Relaxed structures from a DFT study of these cases:
- an O vacancy with added F near the interface of HfO2 on Si(001)
- an O vacancy near the interface of HfO2 on Si(001)

They can include metastable forms and reference structures, such as a clean host or a free molecule. Learned potentials proposed many of the starting structures, and made any amorphous part.

A periodic cell (FH4Hf39O89Si104, net moment 1 μB), relaxed in HSE06:
237
Lattice="10.8885 0 0 0 10.8885 0 -0.3885 -0.5417 31.6355" pbc="T T T"
O 1.319 9.337 0.184
O 1.178 4.126 0.306
Si 7.631 8.383 0.399
Si 0.161 10.476 0.409
Si 5.361 10.71 0.441
Si 2.403 3.067 0.556
Si 5.826 4.965 0.738
Si 10.867 5.18 0.665
Si 2.384 8.213 0.709
Si 7.436 3.173 0.767
Si 1.232 1.306 1.688
Si 9.322 9.475 1.701
Si 6.528 1.329 1.863
Si 9.297 4.023 1.936
Si 3.969 4.098 1.939
Si 6.687 6.79 1.904
Si 3.922 9.498 1.887
Si 1.133 6.736 1.984
Si 8.007 -0.029 3.119
Si 10.717 2.593 3.146
Si 2.542 0.006 3.181
Si 5.271 8.116 3.232
Si 10.615 8.143 3.205
Si 5.205 2.648 3.292
Si 2.579 5.431 3.282
Si 8.04 5.464 3.299
Si 9.346 1.296 4.543
Si 1.178 4.003 4.529
Si 1.146 9.511 4.519
Si 6.655 9.505 4.527
Si 3.861 1.303 4.631
Si 6.617 4.054 4.573
Si 3.902 6.796 4.627
Si 9.37 6.795 4.657
Si 5.277 -0.057 5.915
Si 10.687 -0.049 5.919
Si 2.505 2.678 5.947
Si 7.99 2.677 5.903
Si 10.744 5.385 5.923
Si 2.504 8.156 5.918
Si 7.971 8.156 5.941
Si 5.256 5.403 5.95
Si 1.146 1.317 7.286
Si 6.624 1.317 7.279
Si 3.88 4.036 7.296
Si 9.352 4.039 7.261
Si 1.187 6.758 7.298
Si 6.619 6.784 7.285
Si 3.895 9.487 7.268
Si 9.336 9.492 7.304
Si 2.533 -0.04 8.61
Si 5.249 2.669 8.638
Si 10.69 2.686 8.639
Si 7.997 5.415 8.604
Si 5.236 8.119 8.636
Si 10.691 8.114 8.645
Si 7.972 -0.042 8.66
Si 2.537 5.394 8.668
Si 6.624 4.07 9.946
Si 3.867 1.304 9.995
Si 9.336 1.335 9.999
Si 1.158 4.028 10.022
Si 3.914 6.746 10.014
Si 9.337 6.745 10.009
Si 1.191 9.481 9.969
Si 6.585 9.479 10.006
Si 10.734 -0.028 11.313
Si 7.969 2.735 11.306
Si 2.535 8.109 11.329
Si 7.924 8.073 11.345
Si 5.21 -0.052 11.363
Si 2.517 2.653 11.376
Si 5.282 5.378 11.363
Si 10.701 5.398 11.388
Si 6.551 1.424 12.616
Si 9.334 9.478 12.568
Si 3.91 4.011 12.705
Si 9.306 4.05 12.735
Si 1.226 6.746 12.72
Si 3.864 9.433 12.73
Si 1.165 1.297 12.767
Si 6.6 6.713 12.788
Si 7.968 0.039 13.78
Si 10.671 8.132 13.941
Si 2.524 -0.105 14.117
Si 5.228 2.687 14.133
Si 10.69 2.718 14.086
Si 2.633 5.379 14.093
Si 5.199 8.065 14.122
Si 7.972 5.362 14.183
Si 6.663 9.59 15.12
Si 9.228 1.309 15.271
Si 1.211 4.065 15.435
Si 9.442 6.765 15.397
Si 1.108 9.396 15.408
Si 3.925 1.212 15.484
Si 6.576 4.013 15.596
Si 3.911 6.7 15.634
Si 8.117 8.381 16.413
Si 10.35 -0.264 16.544
Si 2.288 2.374 16.634
Si 1.962 7.584 16.635
Si 5.531 -0.028 16.725
Si 7.666 2.276 16.749
Si 0.306 5.839 16.691
Si 5.253 5.301 17.135
O 9.182 9.514 17.18
O 6.599 1.113 17.279
O 6.965 7.739 17.318
F 4.202 4.18 17.768
H 8.366 2.804 17.944
O 10.596 0.428 18.022
H 2.156 8.001 18.042
O 4.992 9.913 17.961
O -0.042 5.394 18.2
O 2.378 2.365 18.278
O 5.859 5.845 18.549
Hf 6.011 8.039 19.065
Hf 9.25 10.247 19.303
O 7.758 8.985 19.424
Hf 1.01 1.412 19.465
O 1.694 10.318 19.537
O 3.932 7.914 19.585
Hf 3.696 10.021 19.711
O 10.584 2.846 19.789
O 8.096 0.903 19.896
O 8.608 6.168 19.877
O 4.342 1.086 19.955
Hf 10.131 4.867 19.969
O 5.989 3.038 20.054
Hf 3.957 3.194 20.211
O 10.145 8.769 20.301
O 2.504 4.586 20.495
Hf 6.861 4.989 20.478
O 5.518 9.757 20.616
O 8.524 3.791 20.661
O 10.507 0.396 20.779
Hf 6.258 0.93 20.785
O 6.554 7.162 20.784
O 2.104 2.001 21.057
O 4.837 5.09 21.051
Hf 3.355 6.642 21.146
Hf 8.424 7.874 21.195
Hf 9.228 2.022 21.386
O 0.364 5.293 21.547
Hf 0.872 9.593 21.477
O 1.535 7.662 21.586
O 2.958 10.094 21.633
O 7.652 9.893 21.902
O 7.334 1.95 22.203
O 4.054 2.91 22.239
Hf 1.682 3.831 22.289
O 4.434 7.697 22.335
O 9.159 6.362 22.44
O 6.917 4.952 22.519
O 5.261 0.487 22.649
O -0.201 2.838 22.559
Hf 3.217 0.883 22.743
O 10.195 8.746 22.841
Hf 5.735 9.121 22.757
O 3.056 5.463 22.939
Hf 0.179 6.78 23.009
Hf 5.028 4.553 23.232
O 1.091 -0.233 23.268
O 7.449 7.98 23.276
O 9.255 0.783 23.406
O 2.059 2.273 23.675
Hf 8.642 9.775 23.731
Hf 7.861 6.023 24.04
Hf 0.233 1.498 24.091
Hf 6.792 1.505 24.113
O 0.889 5.063 24.069
O 5.961 3.251 24.417
O 1.649 7.749 24.353
O 6.701 10.374 24.425
O 3.327 -0.237 24.494
O 5.759 6.007 24.528
O 5.005 8.605 24.763
O 9.957 6.665 24.854
Hf 2.634 6.019 24.958
O 3.684 4.273 25.092
O 8.572 4.429 25.237
Hf 1.68 9.6 25.268
O 0.274 2.875 25.548
O 5.155 1.339 25.616
O 8.878 9.622 25.719
O 0.755 0.422 25.795
O 8.003 1.526 25.78
Hf 10.543 4.818 25.782
O 7.68 7.049 25.865
Hf 4.803 10.28 25.903
Hf 5.705 7.269 26.112
Hf 4.415 3.018 26.393
O 3.685 6.852 26.495
O 1.44 5.682 26.559
Hf 9.441 7.783 26.583
O 0.367 8.738 26.733
O 3.075 9.51 26.786
Hf 7.838 3.293 26.88
O 5.975 4.18 26.917
O 6.247 9.198 27.062
Hf 8.045 -0.131 27.332
O 2.55 2.705 27.346
Hf 0.518 1.839 27.365
O 9.817 3.401 27.372
O 9.931 6.004 27.525
O 9.856 0.508 27.87
O 4.534 0.313 27.957
O 7.144 1.699 28.05
Hf 2.377 6.674 28.132
O 6.138 6.732 28.127
O 8.937 8.915 28.223
O 1.466 0.23 28.557
O 3.715 5.284 28.677
Hf -0.039 9.735 28.698
O 4.766 2.945 28.784
O 7.857 4.328 28.755
Hf 3.148 9.94 28.809
Hf 5.885 4.884 28.901
Hf 10.14 4.638 29.034
O 1.667 8.47 28.996
O 0.575 2.988 29.091
O 6.962 -0.452 29.199
Hf 2.549 3.62 29.165
O 1.248 5.371 29.196
O 4.387 8.437 29.244
Hf 6.367 8.479 29.189
Hf 5.672 1.161 29.29
O 7.481 7.364 30.51
O 10.237 10.248 30.526
O 4.451 -0.031 30.658
O 2.782 2.44 30.764
O 5.376 4.843 30.815
H 7.261 2.291 30.924
O 9.798 5.117 30.924
H 2.646 6.994 31.191
O 6.086 9.019 31.605

A periodic cell (FH4Hf39O89Si104, charge -1), relaxed in HSE06:
237
Lattice="10.8885 0 0 0 10.8885 0 -0.3885 -0.5417 31.6355" pbc="T T T"
O 6.516 9.597 0.016
O 1.351 9.352 0.183
O 1.19 4.136 0.321
Si 7.651 8.402 0.409
Si 0.178 10.478 0.4
Si 5.409 10.749 0.474
Si 2.412 3.073 0.564
Si 5.847 4.972 0.739
Si 10.876 5.191 0.664
Si 2.414 8.23 0.715
Si 7.461 3.184 0.784
Si 1.24 1.313 1.692
Si 9.348 9.484 1.712
Si 6.562 1.351 1.907
Si 3.988 4.105 1.942
Si 6.703 6.803 1.907
Si 3.948 9.522 1.893
Si 9.314 4.04 1.953
Si 1.152 6.751 1.981
Si 8.039 -0.019 3.141
Si 2.557 0.019 3.189
Si 10.734 2.605 3.158
Si 5.288 8.13 3.239
Si 10.639 8.153 3.216
Si 5.222 2.668 3.314
Si 2.596 5.443 3.283
Si 8.053 5.481 3.311
Si 1.197 4.016 4.538
Si 1.165 9.525 4.533
Si 6.674 9.516 4.54
Si 3.873 1.318 4.644
Si 9.369 1.309 4.564
Si 6.633 4.074 4.593
Si 3.918 6.81 4.633
Si 9.386 6.81 4.668
Si 5.292 -0.044 5.926
Si 10.708 -0.036 5.939
Si 8.006 2.691 5.918
Si 10.759 5.397 5.934
Si 2.521 8.168 5.93
Si 2.52 2.693 5.964
Si 5.271 5.422 5.966
Si 7.988 8.169 5.957
Si 1.162 1.331 7.308
Si 6.637 1.331 7.293
Si 3.897 4.053 7.313
Si 9.368 4.053 7.276
Si 1.202 6.77 7.31
Si 6.633 6.8 7.304
Si 3.91 9.5 7.282
Si 9.351 9.507 7.32
Si 2.549 -0.028 8.63
Si 8.012 5.428 8.621
Si 7.984 -0.027 8.675
Si 5.264 2.684 8.655
Si 10.701 2.699 8.659
Si 2.55 5.409 8.685
Si 5.249 8.135 8.655
Si 10.705 8.127 8.659
Si 3.881 1.322 10.013
Si 9.344 1.348 10.019
Si 1.174 4.041 10.04
Si 6.641 4.082 9.967
Si 3.924 6.763 10.035
Si 9.354 6.758 10.026
Si 1.202 9.492 9.988
Si 6.596 9.497 10.024
Si 10.745 -0.013 11.33
Si 7.979 2.745 11.336
Si 5.222 -0.032 11.385
Si 2.529 2.666 11.399
Si 5.289 5.387 11.378
Si 10.719 5.412 11.406
Si 2.542 8.123 11.357
Si 7.937 8.089 11.356
Si 9.343 9.494 12.583
Si 6.549 1.444 12.652
Si 3.921 4.024 12.729
Si 1.173 1.309 12.791
Si 9.338 4.055 12.756
Si 6.611 6.728 12.793
Si 1.24 6.752 12.752
Si 3.864 9.464 12.75
Si 7.981 0.059 13.797
Si 10.678 8.146 13.956
Si -0.162 2.74 14.128
Si 2.635 5.37 14.132
Si 5.206 8.089 14.116
Si 2.533 -0.076 14.156
Si 5.205 2.686 14.178
Si 7.989 5.371 14.177
Si 6.658 9.613 15.12
Si 9.246 1.324 15.289
Si 9.449 6.765 15.397
Si 1.105 9.414 15.428
Si 1.293 4.006 15.521
Si 3.856 1.274 15.576
Si 6.594 4.031 15.585
Si 3.929 6.731 15.626
Si 8.099 8.374 16.401
Si 10.331 -0.271 16.57
Si 1.964 7.587 16.628
Si 5.506 -0.003 16.719
Si 0.326 5.82 16.672
Si 7.667 2.289 16.751
Si 2.134 2.225 16.874
Si 5.292 5.347 17.107
O 9.155 9.489 17.173
O 6.592 1.13 17.268
O 6.928 7.732 17.285
F 4.227 4.25 17.704
H 8.351 2.82 17.953
H 2.146 7.995 18.04
O 4.992 9.926 17.963
O 10.486 0.375 18.071
O -0.045 5.419 18.191
O 2.599 2.544 18.485
O 5.886 5.849 18.547
Hf 6.001 8.024 19.056
Hf 1.03 1.421 19.299
Hf 9.216 10.229 19.33
O 7.745 8.935 19.413
O 1.699 10.338 19.491
O 3.923 7.904 19.575
Hf 3.688 10.011 19.7
O 10.593 2.832 19.754
O 8.066 0.895 19.884
Hf 10.125 4.848 19.939
O 8.596 6.149 19.872
O 4.312 1.062 20.014
O 5.952 3.022 20.026
Hf 3.896 3.189 20.132
O 10.138 8.739 20.298
O 2.487 4.619 20.499
Hf 6.842 4.973 20.454
O 8.511 3.766 20.61
O 5.515 9.749 20.615
O 10.503 0.383 20.76
Hf 6.236 0.962 20.773
O 6.538 7.15 20.787
O 2.067 2 21.037
O 4.826 5.091 21.03
Hf 3.335 6.63 21.13
Hf 8.416 7.841 21.186
Hf 9.242 2.01 21.34
Hf 0.849 9.602 21.448
O 0.336 5.268 21.534
O 1.515 7.653 21.57
O 2.926 10.083 21.616
O 7.671 9.857 21.881
O 7.345 1.955 22.183
O 4.018 2.914 22.216
Hf 1.67 3.799 22.254
O 4.416 7.694 22.323
O 9.143 6.335 22.44
O 6.904 4.931 22.499
O 5.264 0.5 22.639
O -0.22 2.822 22.551
Hf 3.216 0.906 22.67
Hf 5.731 9.1 22.718
O 10.18 8.719 22.834
O 3.046 5.456 22.93
Hf 0.169 6.762 22.986
Hf 5.008 4.531 23.194
O 1.05 -0.276 23.275
O 7.431 7.957 23.274
O 9.233 0.765 23.409
O 2.046 2.242 23.66
Hf 8.634 9.753 23.712
Hf 7.837 6.002 24.023
Hf 0.219 1.478 24.071
Hf 6.797 1.494 24.081
O 0.875 5.046 24.057
O 1.638 7.726 24.342
O 5.95 3.233 24.39
O 6.685 10.362 24.405
O 3.318 -0.245 24.454
O 5.734 5.984 24.514
O 4.995 8.581 24.741
O 9.943 6.647 24.845
Hf 2.621 5.994 24.933
O 3.663 4.245 25.073
O 8.554 4.408 25.223
Hf 1.672 9.597 25.21
O 0.254 2.854 25.533
O 5.158 1.328 25.604
O 8.857 9.601 25.708
O 0.752 0.41 25.787
O 7.991 1.51 25.773
Hf 10.524 4.799 25.759
Hf 4.804 10.268 25.85
O 7.66 7.018 25.864
Hf 5.685 7.25 26.091
Hf 4.4 2.997 26.369
O 1.423 5.643 26.539
O 3.666 6.823 26.488
Hf 9.427 7.766 26.56
O 0.351 8.727 26.713
O 3.075 9.485 26.745
Hf 7.818 3.28 26.864
O 5.952 4.164 26.905
O 6.234 9.188 27.042
Hf 8.029 -0.136 27.308
Hf 0.503 1.822 27.345
O 2.534 2.685 27.335
O 9.798 3.381 27.36
O 9.922 5.987 27.515
O 4.518 0.31 27.936
O 9.847 0.485 27.856
O 7.143 1.699 28.045
Hf 2.332 6.632 28.1
O 6.104 6.725 28.125
O 8.921 8.892 28.213
O 1.455 0.207 28.544
O 7.84 4.328 28.742
O 3.688 5.273 28.684
Hf -0.054 9.713 28.671
Hf 3.132 9.91 28.731
O 4.747 2.938 28.784
Hf 5.861 4.873 28.887
Hf 10.113 4.616 29.02
O 1.666 8.435 28.96
O 0.555 2.963 29.082
O 6.963 -0.454 29.175
Hf 2.53 3.598 29.155
O 1.222 5.341 29.188
Hf 6.388 8.479 29.167
Hf 5.654 1.149 29.271
O 4.423 8.505 29.298
O 7.49 7.384 30.519
O 10.243 10.223 30.516
O 4.529 0.049 30.716
O 2.771 2.439 30.765
O 5.392 4.84 30.814
H 7.294 2.288 30.95
O 9.796 5.101 30.92
H 2.675 7.005 31.2

A periodic cell (H4Hf39O90Si104), relaxed in r2SCAN:
237
Lattice="10.8885 0 0 0 10.8885 0 -0.3885 -0.5417 31.6355" pbc="T T T"
O 1.358 9.361 0.153
O 1.212 4.153 0.269
Si 7.653 8.387 0.377
Si 0.179 10.482 0.393
Si 5.376 10.715 0.432
Si 2.429 3.079 0.531
Si 0.002 5.194 0.648
Si 7.468 3.184 0.727
Si 5.849 4.977 0.716
Si 2.415 8.226 0.683
Si 1.256 1.32 1.667
Si 9.346 9.481 1.688
Si 6.558 1.344 1.839
Si 9.325 4.03 1.92
Si 3.996 4.111 1.921
Si 6.716 6.799 1.889
Si 3.948 9.505 1.881
Si 1.163 6.754 1.964
Si 8.037 -0.012 3.106
Si 10.751 2.61 3.139
Si 2.571 0.024 3.17
Si 5.307 8.131 3.225
Si 10.651 8.16 3.198
Si 5.242 2.667 3.28
Si 2.612 5.451 3.268
Si 8.075 5.478 3.289
Si 9.38 1.312 4.538
Si 1.215 4.024 4.525
Si 1.18 9.533 4.518
Si 6.69 9.524 4.524
Si 3.897 1.324 4.622
Si 6.654 4.074 4.572
Si 3.937 6.814 4.622
Si 9.406 6.811 4.65
Si 5.315 -0.032 5.915
Si 10.725 -0.026 5.925
Si 2.551 2.705 5.948
Si 8.032 2.7 5.905
Si 10.784 5.408 5.924
Si 2.545 8.181 5.919
Si 8.012 8.176 5.941
Si 5.299 5.431 5.952
Si 1.19 1.344 7.291
Si 6.665 1.342 7.285
Si 3.929 4.067 7.304
Si 9.397 4.063 7.269
Si 1.229 6.784 7.303
Si 6.662 6.81 7.298
Si 3.935 9.515 7.276
Si 9.374 9.512 7.311
Si 2.578 -0.007 8.625
Si 8.046 5.44 8.62
Si 8.015 -0.015 8.67
Si 5.301 2.703 8.652
Si 10.742 2.717 8.653
Si 2.588 5.43 8.678
Si 10.736 8.141 8.657
Si 5.283 8.157 8.651
Si 3.913 1.349 10.01
Si 9.389 1.357 10.009
Si 1.218 4.061 10.037
Si 6.687 4.09 9.976
Si 3.96 6.79 10.033
Si 9.389 6.771 10.031
Si 1.231 9.515 9.985
Si 6.626 9.52 10.033
Si -0.105 0.009 11.343
Si 8.044 2.749 11.341
Si 5.256 0.013 11.394
Si 2.571 2.692 11.411
Si -0.117 5.43 11.411
Si 5.333 5.412 11.371
Si 7.978 8.113 11.362
Si 2.581 8.163 11.355
Si 9.38 9.517 12.601
Si 6.615 1.466 12.674
Si 3.972 4.057 12.734
Si 1.214 1.335 12.809
Si 9.42 4.044 12.763
Si 6.651 6.749 12.793
Si 1.285 6.792 12.751
Si 3.881 9.526 12.757
Si 8.018 0.061 13.847
Si -0.163 8.18 13.975
Si 2.696 5.427 14.122
Si 8.059 5.365 14.142
Si 5.219 8.131 14.085
Si 2.559 -0.023 14.205
Si -0.097 2.739 14.192
Si 5.301 2.76 14.183
Si 6.673 9.601 15.159
Si 9.268 1.328 15.349
Si 9.508 6.742 15.38
Si 3.989 1.319 15.549
Si 1.369 4.093 15.526
Si 1.126 9.442 15.482
Si 6.694 4.104 15.639
Si 3.975 6.796 15.629
Si 8.071 8.255 16.37
Si 10.255 10.534 16.615
Si 0.368 5.853 16.723
Si 2.009 7.625 16.68
Si 5.545 -0.003 16.756
Si 7.7 2.31 16.828
Si 2.764 2.759 16.947
Si 5.823 5.93 16.978
O 6.83 7.36 17.139
O 9.099 9.376 17.171
O 6.631 1.127 17.325
O 1.748 1.761 17.723
H 8.381 2.825 18.039
O 4.988 9.882 17.954
O 10.38 0.299 18.118
O 3.661 3.518 18.063
H 2.193 8.042 18.086
O -0.047 5.414 18.223
O 5.725 5.836 18.617
Hf 5.893 8.016 19.15
O 7.674 8.841 19.235
Hf 0.883 1.332 19.427
Hf 9.089 10.196 19.392
O 1.611 10.243 19.549
O 3.857 7.937 19.626
Hf 3.624 10.06 19.686
O 10.496 2.818 19.763
O 8.516 6.122 19.834
O 7.99 0.919 19.895
O 4.265 1.112 19.875
Hf 10.076 4.829 19.958
O 5.972 3.048 20.062
Hf 3.919 3.287 20.091
O 10.091 8.696 20.273
O 2.46 4.657 20.51
Hf 6.814 4.963 20.497
O 5.484 9.757 20.586
O 8.473 3.778 20.698
O 10.414 0.342 20.818
Hf 6.16 1.03 20.752
O 2.07 2.074 20.915
O 6.48 7.192 20.854
O 4.799 5.091 21.063
Hf 3.29 6.625 21.158
Hf 8.423 7.796 21.2
Hf 9.173 2.002 21.399
O 0.3 5.25 21.537
Hf 0.815 9.55 21.467
O 1.489 7.626 21.587
O 2.902 10.115 21.616
O 7.785 9.778 21.743
O 7.274 1.962 22.202
O 4.019 2.879 22.252
Hf 1.653 3.801 22.254
O 9.109 6.288 22.429
O 4.361 7.713 22.359
O -0.24 2.808 22.545
O 6.865 4.913 22.531
O 5.233 0.46 22.604
Hf 3.216 0.886 22.72
Hf 5.729 9.073 22.686
O 10.159 8.664 22.815
O 3.018 5.443 22.946
Hf 0.145 6.729 23.007
Hf 4.969 4.492 23.231
O 0.992 -0.308 23.292
O 7.427 7.954 23.273
O 9.18 0.788 23.398
O 2 2.229 23.627
Hf 8.635 9.746 23.69
Hf 7.81 5.989 24.041
Hf 0.184 1.466 24.084
Hf 6.808 1.481 24.114
O 0.856 5.023 24.064
O 1.617 7.717 24.346
O 6.725 10.346 24.297
O 5.929 3.22 24.447
O 3.282 -0.227 24.475
O 5.703 5.989 24.523
O 4.995 8.616 24.738
O 9.923 6.642 24.843
Hf 2.611 5.994 24.956
O 3.642 4.229 25.091
O 8.541 4.401 25.222
Hf 1.635 9.581 25.243
O 0.248 2.853 25.532
O 5.18 1.287 25.615
O 8.867 9.608 25.684
O 0.727 0.405 25.799
O 8.011 1.505 25.778
Hf 10.517 4.797 25.771
O 7.646 7.025 25.861
Hf 4.741 10.258 25.898
Hf 5.672 7.267 26.086
Hf 4.427 2.987 26.375
O 3.658 6.85 26.484
O 1.412 5.655 26.555
Hf 9.408 7.769 26.569
O 0.344 8.712 26.725
O 3.034 9.502 26.783
Hf 7.816 3.287 26.878
O 5.958 4.192 26.897
O 6.236 9.222 27.031
Hf 8.012 -0.135 27.309
O 2.535 2.685 27.326
Hf 0.498 1.827 27.358
O 9.796 3.386 27.366
O 9.902 5.995 27.517
O 9.826 0.498 27.861
O 4.487 0.324 27.954
O 7.102 1.7 28.026
Hf 2.342 6.674 28.121
O 6.12 6.744 28.106
O 8.892 8.902 28.209
O 1.436 0.224 28.558
O 7.837 4.328 28.749
O 3.693 5.298 28.673
Hf -0.069 9.725 28.683
O 4.749 2.957 28.761
Hf 3.122 9.936 28.819
Hf 5.866 4.901 28.878
Hf 10.122 4.633 29.027
O 1.643 8.464 28.997
O 0.56 2.979 29.088
Hf 2.537 3.618 29.137
O 6.94 -0.44 29.191
O 1.221 5.372 29.188
O 4.387 8.449 29.237
Hf 6.373 8.485 29.174
Hf 5.635 1.167 29.282
O 7.497 7.363 30.484
O 10.216 10.235 30.514
O 4.434 -0.03 30.656
O 2.804 2.437 30.734
O 5.375 4.873 30.796
H 7.29 2.302 30.883
O 9.791 5.128 30.917
H 2.681 7.005 31.165
O 6.102 9.024 31.579

A periodic cell (FH4Hf39O90Si104, charge -1), relaxed in r2SCAN:
238
Lattice="10.8885 0 0 0 10.8885 0 -0.3885 -0.5417 31.6355" pbc="T T T"
O 6.505 9.551 0.018
O 1.298 4.259 0.168
O 1.378 9.398 0.198
Si 7.684 8.399 0.405
Si 0.18 10.499 0.407
Si 5.393 10.715 0.434
Si 2.385 3.041 0.584
Si 10.868 5.191 0.599
Si 7.517 3.236 0.71
Si 5.897 5.066 0.696
Si 2.43 8.248 0.698
Si 1.204 1.335 1.733
Si 9.357 9.503 1.713
Si 6.578 1.385 1.808
Si 4.015 4.137 1.864
Si 1.141 6.763 1.929
Si 3.96 9.525 1.898
Si 9.351 4.042 1.956
Si 6.76 6.824 1.952
Si 8.036 0.022 3.103
Si 2.575 0.041 3.187
Si 10.733 2.625 3.202
Si 5.256 2.702 3.247
Si 2.609 5.459 3.226
Si 5.315 8.151 3.247
Si 10.662 8.172 3.201
Si 8.113 5.499 3.327
Si 1.23 4.048 4.532
Si 1.184 9.541 4.526
Si 6.695 9.554 4.53
Si 9.359 1.317 4.569
Si 3.912 1.36 4.609
Si 6.66 4.087 4.569
Si 3.925 6.818 4.606
Si 9.428 6.839 4.676
Si 5.314 -0.006 5.913
Si 10.718 -0.024 5.931
Si 2.558 2.721 5.949
Si 8.015 2.709 5.92
Si 5.287 5.436 5.941
Si 10.796 5.425 5.939
Si 2.543 8.183 5.919
Si 8.013 8.2 5.947
Si 1.187 1.354 7.28
Si 6.655 1.353 7.3
Si 3.926 4.077 7.314
Si 9.391 4.075 7.265
Si 1.23 6.796 7.318
Si 6.651 6.819 7.278
Si 3.933 9.526 7.263
Si 9.372 9.524 7.327
Si 2.568 -0.004 8.612
Si 10.731 2.72 8.643
Si 8.029 5.45 8.605
Si 5.273 8.158 8.636
Si 8.005 -0.006 8.681
Si 5.29 2.707 8.664
Si 2.58 5.438 8.691
Si 10.728 8.146 8.668
Si 3.896 1.339 10.007
Si 9.379 1.372 10.012
Si 1.194 4.062 10.033
Si 6.675 4.105 9.972
Si 3.954 6.8 10.036
Si 9.364 6.772 10.022
Si 1.229 9.524 9.984
Si 6.614 9.507 10.021
Si -0.119 0.009 11.335
Si 8.028 2.768 11.34
Si 5.234 -0.021 11.377
Si 2.551 2.691 11.394
Si 5.319 5.416 11.375
Si 10.729 5.424 11.403
Si 7.954 8.103 11.362
Si 2.573 8.169 11.361
Si 6.59 1.444 12.618
Si 9.365 9.51 12.583
Si 3.946 4.051 12.72
Si 1.247 6.789 12.718
Si 1.199 1.339 12.793
Si 9.369 4.074 12.792
Si 6.632 6.743 12.809
Si 3.889 9.499 12.786
Si 7.993 0.06 13.801
Si 10.693 8.16 13.958
Si 5.278 2.709 14.125
Si 2.649 5.431 14.086
Si 5.221 8.096 14.139
Si 2.545 -0.021 14.188
Si -0.128 2.738 14.165
Si 8 5.379 14.208
Si 6.689 9.605 15.14
Si 9.239 1.331 15.3
Si 9.471 6.776 15.412
Si 1.121 9.431 15.43
Si 3.965 1.316 15.548
Si 1.31 4.108 15.5
Si 6.594 4.032 15.608
Si 3.922 6.736 15.635
Si 8.104 8.345 16.431
Si 10.321 -0.281 16.555
Si 5.548 -0.01 16.731
Si 0.338 5.871 16.722
Si 1.983 7.628 16.658
Si 7.678 2.299 16.79
Si 2.896 2.965 16.868
Si 5.128 5.206 17.102
O 9.178 9.484 17.184
O 6.629 1.112 17.315
O 6.957 7.645 17.303
O 4.007 4.025 17.537
O 4.987 9.882 17.918
O 10.569 0.433 18.013
H 8.376 2.842 17.979
H 2.169 8.061 18.06
O 2.296 2.307 18.228
O -0.019 5.413 18.226
O 5.713 5.756 18.528
Hf 5.963 7.996 19.032
Hf 9.224 10.222 19.305
O 7.721 8.963 19.373
Hf 0.988 1.403 19.46
O 1.654 10.292 19.503
O 3.895 7.875 19.566
Hf 3.66 9.99 19.668
O 8.075 0.892 19.847
O 10.56 2.84 19.776
O 8.553 6.137 19.821
O 4.325 1.055 19.873
O 5.968 3.015 19.993
Hf 10.092 4.858 19.973
Hf 3.945 3.157 20.258
O 10.109 8.73 20.302
Hf 6.816 4.949 20.444
O 2.477 4.546 20.498
O 5.494 9.708 20.562
Hf 6.231 0.876 20.724
O 8.49 3.773 20.666
O 6.504 7.126 20.737
O 10.474 0.374 20.762
O 2.107 1.974 21.046
O 4.807 5.042 21.069
Hf 3.331 6.607 21.153
Hf 8.368 7.853 21.17
Hf 9.191 1.996 21.378
O 0.334 5.287 21.533
Hf 0.857 9.571 21.455
O 1.521 7.638 21.591
O 2.954 10.045 21.578
O 7.646 9.87 21.85
O 7.275 1.925 22.135
O 4.109 2.832 22.266
Hf 1.633 3.818 22.294
O 4.418 7.661 22.328
O 9.132 6.359 22.398
O 6.885 4.972 22.488
O 5.234 0.419 22.582
O -0.251 2.834 22.55
Hf 3.173 0.814 22.747
Hf 5.698 9.107 22.743
O 3.031 5.426 22.945
O 10.205 8.754 22.87
Hf 0.146 6.765 23.009
O 1.103 -0.179 23.162
O 7.414 7.965 23.235
Hf 5.031 4.504 23.258
O 9.21 0.778 23.356
O 2.03 2.251 23.64
Hf 8.62 9.767 23.722
Hf 6.721 1.476 24.042
Hf 7.823 6.02 24.02
Hf 0.197 1.465 24.079
O 0.836 5.024 24.05
O 6.14 3.303 24.434
O 1.621 7.719 24.379
O 6.664 10.323 24.381
O 3.303 10.457 24.385
O 5.697 5.958 24.563
O 9.907 6.637 24.824
O 4.984 8.558 24.755
O 3.603 4.163 25.043
Hf 2.582 5.963 24.979
O 8.505 4.411 25.164
Hf 1.645 9.565 25.299
O 5.036 1.313 25.371
O 0.349 2.827 25.579
O 0.408 0.217 25.68
O 7.907 1.452 25.728
O 8.841 9.57 25.706
Hf 10.451 4.734 25.774
O 7.621 7.031 25.848
Hf 4.79 10.266 25.846
Hf 5.646 7.247 26.135
F 2.54 1.27 26.2
Hf 4.004 2.783 26.334
O 1.35 5.625 26.546
O 3.624 6.756 26.544
Hf 9.407 7.748 26.555
Hf 7.599 3.237 26.736
O 0.39 8.608 26.793
O 3.096 9.479 26.784
O 6.216 9.199 27.045
O 5.588 3.802 27.091
Hf 8.058 -0.145 27.345
O 9.618 3.331 27.251
Hf 0.599 1.765 27.358
O 9.799 5.937 27.454
O 2.478 2.998 27.726
O 4.517 0.47 27.922
O 9.877 0.461 27.881
O 7.187 1.65 28.04
O 6.073 6.673 28.11
Hf 2.231 6.628 28.152
O 8.939 8.853 28.22
O 1.466 0.196 28.517
O 7.704 4.342 28.644
Hf -0.038 9.686 28.695
Hf 3.203 9.954 28.789
Hf 9.806 4.561 28.945
O 3.513 5.289 28.931
Hf 5.698 4.802 28.971
O 1.716 8.476 29.034
O 0.296 2.962 29.083
O 0.953 5.456 29.214
Hf 6.433 8.424 29.153
O 7.032 10.37 29.215
Hf 5.729 1.136 29.335
O 4.469 8.514 29.271
Hf 2.153 3.758 29.49
O 5.084 2.944 29.58
O 7.594 7.411 30.522
O 10.245 10.239 30.524
O 4.461 -0.053 30.66
O 2.616 2.241 30.758
H 7.522 2.325 30.934
O 9.654 5.005 30.906
O 5.478 5.255 30.895
H 2.699 7.036 31.179
